Relaxed structures from a DFT study of CCH2CH2CCCHCHC adsorbed on Ir(111) precovered with 5.8 O per nm²

They can include metastable forms and reference structures, such as a clean host or a free molecule. Learned potentials proposed many of the starting structures, and made any amorphous part.

A slab (C8H6Ir96O6), relaxed in rev-vdW-DF2 with the first 64 atoms held:
116
Lattice="10.9144 0 0 -5.4572 9.4522 0 0 0 27.5" pbc="T T F"
Ir 1.364 0.788 6
Ir 4.093 0.788 6
Ir 6.822 0.788 6
Ir 9.55 0.788 6
Ir 0 3.151 6
Ir 2.729 3.151 6
Ir 5.457 3.151 6
Ir 8.186 3.151 6
Ir -1.364 5.514 6
Ir 1.364 5.514 6
Ir 4.093 5.514 6
Ir 6.822 5.514 6
Ir -2.729 7.877 6
Ir 0 7.877 6
Ir 2.729 7.877 6
Ir 5.457 7.877 6
Ir 0 0 8.228
Ir 2.729 0 8.228
Ir 5.457 0 8.228
Ir 8.186 0 8.228
Ir -1.364 2.363 8.228
Ir 1.364 2.363 8.228
Ir 4.093 2.363 8.228
Ir 6.822 2.363 8.228
Ir -2.729 4.726 8.228
Ir 0 4.726 8.228
Ir 2.729 4.726 8.228
Ir 5.457 4.726 8.228
Ir -4.093 7.089 8.228
Ir -1.364 7.089 8.228
Ir 1.364 7.089 8.228
Ir 4.093 7.089 8.228
Ir 0 1.575 10.456
Ir 2.729 1.575 10.456
Ir 5.457 1.575 10.456
Ir 8.186 1.575 10.456
Ir -1.364 3.938 10.456
Ir 1.364 3.938 10.456
Ir 4.093 3.938 10.456
Ir 6.822 3.938 10.456
Ir -2.729 6.301 10.456
Ir 0 6.301 10.456
Ir 2.729 6.301 10.456
Ir 5.457 6.301 10.456
Ir -4.093 8.665 10.456
Ir -1.364 8.665 10.456
Ir 1.364 8.665 10.456
Ir 4.093 8.665 10.456
Ir 1.364 0.788 12.684
Ir 4.093 0.788 12.684
Ir 6.822 0.788 12.684
Ir 9.55 0.788 12.684
Ir 0 3.151 12.684
Ir 2.729 3.151 12.684
Ir 5.457 3.151 12.684
Ir 8.186 3.151 12.684
Ir -1.364 5.514 12.684
Ir 1.364 5.514 12.684
Ir 4.093 5.514 12.684
Ir 6.822 5.514 12.684
Ir -2.729 7.877 12.684
Ir 0 7.877 12.684
Ir 2.729 7.877 12.684
Ir 5.457 7.877 12.684
Ir 5.479 0.015 14.915
Ir -1.357 2.378 14.903
Ir 1.345 2.358 14.923
Ir 4.081 2.355 14.875
Ir 6.83 2.365 14.859
Ir 0.023 4.72 14.931
Ir 2.75 4.733 14.929
Ir 5.451 4.722 14.891
Ir 8.175 4.716 14.901
Ir -4.075 7.087 14.901
Ir -1.358 7.086 14.891
Ir 1.349 7.079 14.919
Ir 4.09 7.086 14.89
Ir -2.734 9.441 14.935
Ir 5.46 9.446 14.933
Ir 2.731 9.45 14.885
Ir 4.076 8.655 17.047
Ir 2.763 1.537 17.096
Ir 5.506 1.591 17.134
Ir 8.19 1.586 17.114
Ir 6.803 3.909 17.056
Ir 5.477 6.306 17.113
Ir -1.321 8.762 17.095
Ir -1.38 3.93 17.16
Ir 1.4 3.888 17.162
Ir 4.162 3.981 17.235
Ir -2.724 6.285 17.16
Ir 2.834 6.323 17.21
Ir 1.403 8.767 17.222
Ir 0.009 1.542 17.288
Ir -0.023 6.307 17.251
Ir -4.039 8.686 17.28
O 2.763 3.066 18.45
O 1.44 5.486 18.438
C 6.793 6.966 18.437
C 9.458 2.394 18.452
O 5.554 3.12 18.494
O -1.43 5.481 18.535
O -0.039 7.992 18.47
O 2.823 7.95 18.5
C 0.488 0.989 19.216
C -4.124 9.383 19.183
C 9.566 2.302 19.874
C -4.088 7.081 19.933
H -2.466 8.505 20.199
C -0.276 1.554 20.28
H 5.8 6.956 20.318
C -3.569 8.5 20.256
H -3.455 6.29 20.368
H 8.822 2.754 20.533
H -0.057 1.333 21.328
H -3.864 8.83 21.266

A slab (C8H6Ir96O6), relaxed in rev-vdW-DF2 with the first 64 atoms held:
116
Lattice="10.9144 0 0 -5.4572 9.4522 0 0 0 27.5" pbc="T T F"
Ir 1.364 0.788 6
Ir 4.093 0.788 6
Ir 6.822 0.788 6
Ir 9.55 0.788 6
Ir 0 3.151 6
Ir 2.729 3.151 6
Ir 5.457 3.151 6
Ir 8.186 3.151 6
Ir -1.364 5.514 6
Ir 1.364 5.514 6
Ir 4.093 5.514 6
Ir 6.822 5.514 6
Ir -2.729 7.877 6
Ir 0 7.877 6
Ir 2.729 7.877 6
Ir 5.457 7.877 6
Ir 0 0 8.228
Ir 2.729 0 8.228
Ir 5.457 0 8.228
Ir 8.186 0 8.228
Ir -1.364 2.363 8.228
Ir 1.364 2.363 8.228
Ir 4.093 2.363 8.228
Ir 6.822 2.363 8.228
Ir -2.729 4.726 8.228
Ir 0 4.726 8.228
Ir 2.729 4.726 8.228
Ir 5.457 4.726 8.228
Ir -4.093 7.089 8.228
Ir -1.364 7.089 8.228
Ir 1.364 7.089 8.228
Ir 4.093 7.089 8.228
Ir 0 1.575 10.456
Ir 2.729 1.575 10.456
Ir 5.457 1.575 10.456
Ir 8.186 1.575 10.456
Ir -1.364 3.938 10.456
Ir 1.364 3.938 10.456
Ir 4.093 3.938 10.456
Ir 6.822 3.938 10.456
Ir -2.729 6.301 10.456
Ir 0 6.301 10.456
Ir 2.729 6.301 10.456
Ir 5.457 6.301 10.456
Ir -4.093 8.665 10.456
Ir -1.364 8.665 10.456
Ir 1.364 8.665 10.456
Ir 4.093 8.665 10.456
Ir 1.364 0.788 12.684
Ir 4.093 0.788 12.684
Ir 6.822 0.788 12.684
Ir 9.55 0.788 12.684
Ir 0 3.151 12.684
Ir 2.729 3.151 12.684
Ir 5.457 3.151 12.684
Ir 8.186 3.151 12.684
Ir -1.364 5.514 12.684
Ir 1.364 5.514 12.684
Ir 4.093 5.514 12.684
Ir 6.822 5.514 12.684
Ir -2.729 7.877 12.684
Ir 0 7.877 12.684
Ir 2.729 7.877 12.684
Ir 5.457 7.877 12.684
Ir 0.008 -0.001 14.931
Ir 2.722 0.029 14.884
Ir 5.454 0.003 14.91
Ir 1.345 2.363 14.896
Ir 4.097 2.361 14.873
Ir 6.843 2.366 14.926
Ir 9.543 2.37 14.867
Ir -2.727 4.731 14.942
Ir 0.021 4.734 14.91
Ir 5.435 4.718 14.901
Ir -1.358 7.071 14.915
Ir 1.365 7.085 14.896
Ir 4.101 7.094 14.924
Ir 6.818 7.091 14.868
Ir 2.721 9.444 14.873
Ir 2.736 4.742 14.962
Ir 2.704 1.568 17.111
Ir 8.226 1.551 17.108
Ir -1.363 3.956 17.119
Ir 5.496 6.29 17.15
Ir -4.044 8.705 17.093
Ir -1.368 8.673 17.135
Ir 1.355 8.65 17.106
Ir 0.014 1.527 17.212
Ir 5.485 1.512 17.221
Ir 4.11 3.9 17.186
Ir 6.905 3.87 17.183
Ir 1.389 3.963 17.173
Ir -2.669 6.301 17.19
Ir 0.025 6.284 17.193
Ir 4.112 8.641 17.171
Ir 2.718 6.296 17.307
O -0.04 3.191 18.441
C 0.02 9.35 18.439
O 9.503 0.775 18.498
O 2.73 3.074 18.47
O 5.513 3.115 18.479
O 6.893 5.473 18.461
C 4.235 7.048 18.467
O -2.756 7.915 18.477
C 0.557 6.701 19.091
C 1.911 6.499 19.189
C 4.083 7.06 19.888
C 0.013 9.019 19.895
H -1.305 7.278 20.024
C -0.23 7.485 20.104
C 2.807 6.753 20.273
H 0.992 9.3 20.324
H 4.692 0.151 20.416
H 4.898 7.356 20.551
H 0.099 7.218 21.123
H 2.47 6.764 21.313

A slab (C8H6Ir96O6), relaxed in rev-vdW-DF2 with the first 64 atoms held:
116
Lattice="10.9144 0 0 -5.4572 9.4522 0 0 0 27.5" pbc="T T F"
Ir 1.364 0.788 6
Ir 4.093 0.788 6
Ir 6.822 0.788 6
Ir 9.55 0.788 6
Ir 0 3.151 6
Ir 2.729 3.151 6
Ir 5.457 3.151 6
Ir 8.186 3.151 6
Ir -1.364 5.514 6
Ir 1.364 5.514 6
Ir 4.093 5.514 6
Ir 6.822 5.514 6
Ir -2.729 7.877 6
Ir 0 7.877 6
Ir 2.729 7.877 6
Ir 5.457 7.877 6
Ir 0 0 8.228
Ir 2.729 0 8.228
Ir 5.457 0 8.228
Ir 8.186 0 8.228
Ir -1.364 2.363 8.228
Ir 1.364 2.363 8.228
Ir 4.093 2.363 8.228
Ir 6.822 2.363 8.228
Ir -2.729 4.726 8.228
Ir 0 4.726 8.228
Ir 2.729 4.726 8.228
Ir 5.457 4.726 8.228
Ir -4.093 7.089 8.228
Ir -1.364 7.089 8.228
Ir 1.364 7.089 8.228
Ir 4.093 7.089 8.228
Ir 0 1.575 10.456
Ir 2.729 1.575 10.456
Ir 5.457 1.575 10.456
Ir 8.186 1.575 10.456
Ir -1.364 3.938 10.456
Ir 1.364 3.938 10.456
Ir 4.093 3.938 10.456
Ir 6.822 3.938 10.456
Ir -2.729 6.301 10.456
Ir 0 6.301 10.456
Ir 2.729 6.301 10.456
Ir 5.457 6.301 10.456
Ir -4.093 8.665 10.456
Ir -1.364 8.665 10.456
Ir 1.364 8.665 10.456
Ir 4.093 8.665 10.456
Ir 1.364 0.788 12.684
Ir 4.093 0.788 12.684
Ir 6.822 0.788 12.684
Ir 9.55 0.788 12.684
Ir 0 3.151 12.684
Ir 2.729 3.151 12.684
Ir 5.457 3.151 12.684
Ir 8.186 3.151 12.684
Ir -1.364 5.514 12.684
Ir 1.364 5.514 12.684
Ir 4.093 5.514 12.684
Ir 6.822 5.514 12.684
Ir -2.729 7.877 12.684
Ir 0 7.877 12.684
Ir 2.729 7.877 12.684
Ir 5.457 7.877 12.684
Ir 5.456 0.008 14.936
Ir -1.339 2.366 14.92
Ir 1.386 2.353 14.894
Ir 4.075 2.354 14.913
Ir 6.795 2.358 14.866
Ir 0.017 4.728 14.869
Ir 2.741 4.718 14.897
Ir 8.174 4.728 14.913
Ir 5.447 4.755 14.899
Ir -4.08 7.093 14.933
Ir -1.354 7.113 14.89
Ir 1.36 7.074 14.921
Ir 4.084 7.08 14.901
Ir -2.748 9.446 14.896
Ir 2.739 9.437 14.929
Ir 5.458 9.438 14.917
Ir 2.715 1.583 17.139
Ir 8.198 1.643 17.1
Ir 1.355 3.916 17.096
Ir 6.813 3.942 17.07
Ir -1.352 3.957 17.089
Ir -0.023 6.296 17.098
Ir 5.452 6.303 17.107
Ir 1.356 8.637 17.149
Ir 5.559 1.576 17.179
Ir -0.043 1.679 17.243
Ir 4.103 3.948 17.186
Ir -2.745 6.195 17.181
Ir 2.691 6.27 17.234
Ir -1.27 8.664 17.187
Ir -4.144 8.663 17.262
Ir 3.982 8.711 17.351
O 4.15 0.814 18.439
C 2.671 4.605 18.445
O -2.658 7.814 18.402
O 1.357 0.876 18.495
C 9.458 1.011 18.49
O 5.559 3.178 18.488
O -1.308 5.442 18.486
O 5.42 7.738 18.526
C 2.477 8.418 18.937
C 2.531 7.031 19.085
C 9.255 0.823 19.949
C 2.567 4.819 19.85
H 7.09 0.639 20.004
C 2.51 9.431 20.073
C 2.475 6.152 20.194
H 10.121 0.279 20.369
H 9.168 1.794 20.464
H 2.557 3.984 20.554
H 2.471 8.91 21.043
H 2.366 6.506 21.223

A slab (C8H6Ir96O6), relaxed in rev-vdW-DF2 with the first 64 atoms held:
116
Lattice="10.9144 0 0 -5.4572 9.4522 0 0 0 27.5" pbc="T T F"
Ir 1.364 0.788 6
Ir 4.093 0.788 6
Ir 6.822 0.788 6
Ir 9.55 0.788 6
Ir 0 3.151 6
Ir 2.729 3.151 6
Ir 5.457 3.151 6
Ir 8.186 3.151 6
Ir -1.364 5.514 6
Ir 1.364 5.514 6
Ir 4.093 5.514 6
Ir 6.822 5.514 6
Ir -2.729 7.877 6
Ir 0 7.877 6
Ir 2.729 7.877 6
Ir 5.457 7.877 6
Ir 0 0 8.228
Ir 2.729 0 8.228
Ir 5.457 0 8.228
Ir 8.186 0 8.228
Ir -1.364 2.363 8.228
Ir 1.364 2.363 8.228
Ir 4.093 2.363 8.228
Ir 6.822 2.363 8.228
Ir -2.729 4.726 8.228
Ir 0 4.726 8.228
Ir 2.729 4.726 8.228
Ir 5.457 4.726 8.228
Ir -4.093 7.089 8.228
Ir -1.364 7.089 8.228
Ir 1.364 7.089 8.228
Ir 4.093 7.089 8.228
Ir 0 1.575 10.456
Ir 2.729 1.575 10.456
Ir 5.457 1.575 10.456
Ir 8.186 1.575 10.456
Ir -1.364 3.938 10.456
Ir 1.364 3.938 10.456
Ir 4.093 3.938 10.456
Ir 6.822 3.938 10.456
Ir -2.729 6.301 10.456
Ir 0 6.301 10.456
Ir 2.729 6.301 10.456
Ir 5.457 6.301 10.456
Ir -4.093 8.665 10.456
Ir -1.364 8.665 10.456
Ir 1.364 8.665 10.456
Ir 4.093 8.665 10.456
Ir 1.364 0.788 12.684
Ir 4.093 0.788 12.684
Ir 6.822 0.788 12.684
Ir 9.55 0.788 12.684
Ir 0 3.151 12.684
Ir 2.729 3.151 12.684
Ir 5.457 3.151 12.684
Ir 8.186 3.151 12.684
Ir -1.364 5.514 12.684
Ir 1.364 5.514 12.684
Ir 4.093 5.514 12.684
Ir 6.822 5.514 12.684
Ir -2.729 7.877 12.684
Ir 0 7.877 12.684
Ir 2.729 7.877 12.684
Ir 5.457 7.877 12.684
Ir 2.724 0.01 14.908
Ir 5.479 0.011 14.924
Ir 8.198 0.009 14.869
Ir 4.093 2.341 14.941
Ir 1.359 2.368 14.921
Ir 6.826 2.363 14.87
Ir 9.542 2.369 14.922
Ir 0.012 4.704 14.906
Ir 2.751 4.726 14.926
Ir 5.453 4.721 14.893
Ir 8.173 4.71 14.907
Ir -4.073 7.073 14.891
Ir -1.349 7.076 14.889
Ir 1.352 7.09 14.943
Ir 4.096 7.081 14.892
Ir 5.446 9.446 14.908
Ir 1.378 3.913 17.143
Ir 6.804 3.931 17.069
Ir 5.499 6.314 17.148
Ir 4.091 8.642 17.073
Ir -4.082 8.673 17.133
Ir -1.311 8.657 17.051
Ir -0.01 1.558 17.235
Ir 5.443 1.553 17.208
Ir 8.206 1.582 17.194
Ir -1.381 3.926 17.189
Ir 4.159 3.992 17.189
Ir -2.715 6.31 17.169
Ir -0.034 6.326 17.164
Ir 2.841 6.305 17.184
Ir 1.357 8.63 17.198
Ir 2.748 1.427 17.262
O 2.767 3.122 18.422
O 1.387 5.528 18.412
C -4.092 7.104 18.436
O 6.824 0.766 18.489
C 9.522 2.391 18.489
O 5.528 3.191 18.484
O -1.385 5.534 18.524
O 2.815 7.898 18.479
C 1.804 0.26 18.904
C 0.684 1.079 19.07
H -2.025 8.546 19.735
C -1.176 2.249 19.894
C -3.918 7.468 19.885
C -3.081 8.779 19.956
C -0.037 1.541 20.204
H 5.996 7.642 20.321
H -3.435 6.65 20.445
H 9.04 2.663 20.624
H -3.122 9.222 20.965
H 0.288 1.336 21.227

A slab (C8H6Ir96O6), relaxed in rev-vdW-DF2 with the first 64 atoms held:
116
Lattice="10.9144 0 0 -5.4572 9.4522 0 0 0 27.5" pbc="T T F"
Ir 1.364 0.788 6
Ir 4.093 0.788 6
Ir 6.822 0.788 6
Ir 9.55 0.788 6
Ir 0 3.151 6
Ir 2.729 3.151 6
Ir 5.457 3.151 6
Ir 8.186 3.151 6
Ir -1.364 5.514 6
Ir 1.364 5.514 6
Ir 4.093 5.514 6
Ir 6.822 5.514 6
Ir -2.729 7.877 6
Ir 0 7.877 6
Ir 2.729 7.877 6
Ir 5.457 7.877 6
Ir 0 0 8.228
Ir 2.729 0 8.228
Ir 5.457 0 8.228
Ir 8.186 0 8.228
Ir -1.364 2.363 8.228
Ir 1.364 2.363 8.228
Ir 4.093 2.363 8.228
Ir 6.822 2.363 8.228
Ir -2.729 4.726 8.228
Ir 0 4.726 8.228
Ir 2.729 4.726 8.228
Ir 5.457 4.726 8.228
Ir -4.093 7.089 8.228
Ir -1.364 7.089 8.228
Ir 1.364 7.089 8.228
Ir 4.093 7.089 8.228
Ir 0 1.575 10.456
Ir 2.729 1.575 10.456
Ir 5.457 1.575 10.456
Ir 8.186 1.575 10.456
Ir -1.364 3.938 10.456
Ir 1.364 3.938 10.456
Ir 4.093 3.938 10.456
Ir 6.822 3.938 10.456
Ir -2.729 6.301 10.456
Ir 0 6.301 10.456
Ir 2.729 6.301 10.456
Ir 5.457 6.301 10.456
Ir -4.093 8.665 10.456
Ir -1.364 8.665 10.456
Ir 1.364 8.665 10.456
Ir 4.093 8.665 10.456
Ir 1.364 0.788 12.684
Ir 4.093 0.788 12.684
Ir 6.822 0.788 12.684
Ir 9.55 0.788 12.684
Ir 0 3.151 12.684
Ir 2.729 3.151 12.684
Ir 5.457 3.151 12.684
Ir 8.186 3.151 12.684
Ir -1.364 5.514 12.684
Ir 1.364 5.514 12.684
Ir 4.093 5.514 12.684
Ir 6.822 5.514 12.684
Ir -2.729 7.877 12.684
Ir 0 7.877 12.684
Ir 2.729 7.877 12.684
Ir 5.457 7.877 12.684
Ir 2.728 0.019 14.883
Ir 5.447 0 14.911
Ir 1.345 2.358 14.896
Ir 4.114 2.367 14.9
Ir 6.834 2.351 14.889
Ir 9.522 2.36 14.905
Ir -2.726 4.732 14.943
Ir 0.026 4.727 14.889
Ir 2.739 4.747 14.942
Ir 5.446 4.736 14.934
Ir -1.352 7.093 14.863
Ir 1.368 7.104 14.907
Ir 4.096 7.097 14.929
Ir 6.815 7.079 14.891
Ir -5.44 9.447 14.916
Ir 2.739 9.434 14.877
Ir 5.449 1.498 17.145
Ir 2.733 1.556 17.117
Ir -1.34 3.957 17.113
Ir -0.026 6.287 17.096
Ir 1.331 8.648 17.149
Ir -4.065 8.688 17.12
Ir -1.404 8.68 17.065
Ir 4.151 8.652 17.08
Ir 0.027 1.518 17.192
Ir 8.19 1.587 17.202
Ir 1.38 3.944 17.171
Ir 4.05 3.956 17.157
Ir 6.931 3.966 17.198
Ir -2.686 6.308 17.223
Ir 2.757 6.342 17.338
Ir 5.457 6.308 17.364
O 5.473 3.128 18.381
O -0.032 3.184 18.448
O 9.577 0.703 18.481
O 6.806 0.755 18.495
O 2.72 3.083 18.472
C 6.963 5.46 18.507
C 1.164 7.064 18.452
O -2.691 7.962 18.489
C 3.461 6.513 19.273
C 4.814 6.498 19.261
C 1.277 7.122 19.875
C 6.873 5.472 20.001
H 6.531 4.476 20.33
C 2.533 6.811 20.314
C 5.824 6.538 20.363
H 6.299 7.535 20.372
H -3.055 5.664 20.451
H 0.444 7.446 20.5
H 5.371 6.362 21.352
H 2.84 6.856 21.363

A slab (Ir96O6), relaxed in rev-vdW-DF2 with the first 64 atoms held:
102
Lattice="10.9144 0 0 -5.4572 9.4522 0 0 0 27.5" pbc="T T F"
Ir 1.364 0.788 6
Ir 4.093 0.788 6
Ir 6.822 0.788 6
Ir 9.55 0.788 6
Ir 0 3.151 6
Ir 2.729 3.151 6
Ir 5.457 3.151 6
Ir 8.186 3.151 6
Ir -1.364 5.514 6
Ir 1.364 5.514 6
Ir 4.093 5.514 6
Ir 6.822 5.514 6
Ir -2.729 7.877 6
Ir 0 7.877 6
Ir 2.729 7.877 6
Ir 5.457 7.877 6
Ir 0 0 8.228
Ir 2.729 0 8.228
Ir 5.457 0 8.228
Ir 8.186 0 8.228
Ir -1.364 2.363 8.228
Ir 1.364 2.363 8.228
Ir 4.093 2.363 8.228
Ir 6.822 2.363 8.228
Ir -2.729 4.726 8.228
Ir 0 4.726 8.228
Ir 2.729 4.726 8.228
Ir 5.457 4.726 8.228
Ir -4.093 7.089 8.228
Ir -1.364 7.089 8.228
Ir 1.364 7.089 8.228
Ir 4.093 7.089 8.228
Ir 0 1.575 10.456
Ir 2.729 1.575 10.456
Ir 5.457 1.575 10.456
Ir 8.186 1.575 10.456
Ir -1.364 3.938 10.456
Ir 1.364 3.938 10.456
Ir 4.093 3.938 10.456
Ir 6.822 3.938 10.456
Ir -2.729 6.301 10.456
Ir 0 6.301 10.456
Ir 2.729 6.301 10.456
Ir 5.457 6.301 10.456
Ir -4.093 8.665 10.456
Ir -1.364 8.665 10.456
Ir 1.364 8.665 10.456
Ir 4.093 8.665 10.456
Ir 1.364 0.788 12.684
Ir 4.093 0.788 12.684
Ir 6.822 0.788 12.684
Ir 9.55 0.788 12.684
Ir 0 3.151 12.684
Ir 2.729 3.151 12.684
Ir 5.457 3.151 12.684
Ir 8.186 3.151 12.684
Ir -1.364 5.514 12.684
Ir 1.364 5.514 12.684
Ir 4.093 5.514 12.684
Ir 6.822 5.514 12.684
Ir -2.729 7.877 12.684
Ir 0 7.877 12.684
Ir 2.729 7.877 12.684
Ir 5.457 7.877 12.684
Ir 5.448 0.008 14.925
Ir -1.351 2.372 14.913
Ir 1.375 2.351 14.904
Ir 4.082 2.353 14.904
Ir 6.81 2.352 14.91
Ir 0.005 4.726 14.872
Ir 2.747 4.718 14.9
Ir 5.462 4.746 14.893
Ir 8.179 4.729 14.915
Ir -4.072 7.093 14.937
Ir -1.36 7.106 14.904
Ir 1.346 7.076 14.901
Ir 4.096 7.09 14.871
Ir -5.448 9.442 14.905
Ir -2.739 9.443 14.906
Ir 2.741 9.44 14.898
Ir 8.238 1.546 17.059
Ir -0.039 1.644 17.134
Ir -1.339 3.891 17.106
Ir 6.824 3.946 17.095
Ir 1.416 3.952 17.067
Ir 4.08 3.99 17.131
Ir 0.053 6.285 17.133
Ir 2.689 6.275 17.071
Ir 5.409 6.295 17.114
Ir 1.409 8.626 17.066
Ir 4.031 8.651 17.143
Ir 2.72 1.645 17.196
Ir 5.532 1.566 17.19
Ir -2.743 6.201 17.186
Ir -4.135 8.671 17.244
Ir -1.271 8.665 17.196
O 5.482 3.226 18.433
O -1.279 5.426 18.443
O -2.659 7.809 18.409
O 4.142 0.808 18.458
O 1.271 0.903 18.462
O 5.306 7.804 18.468
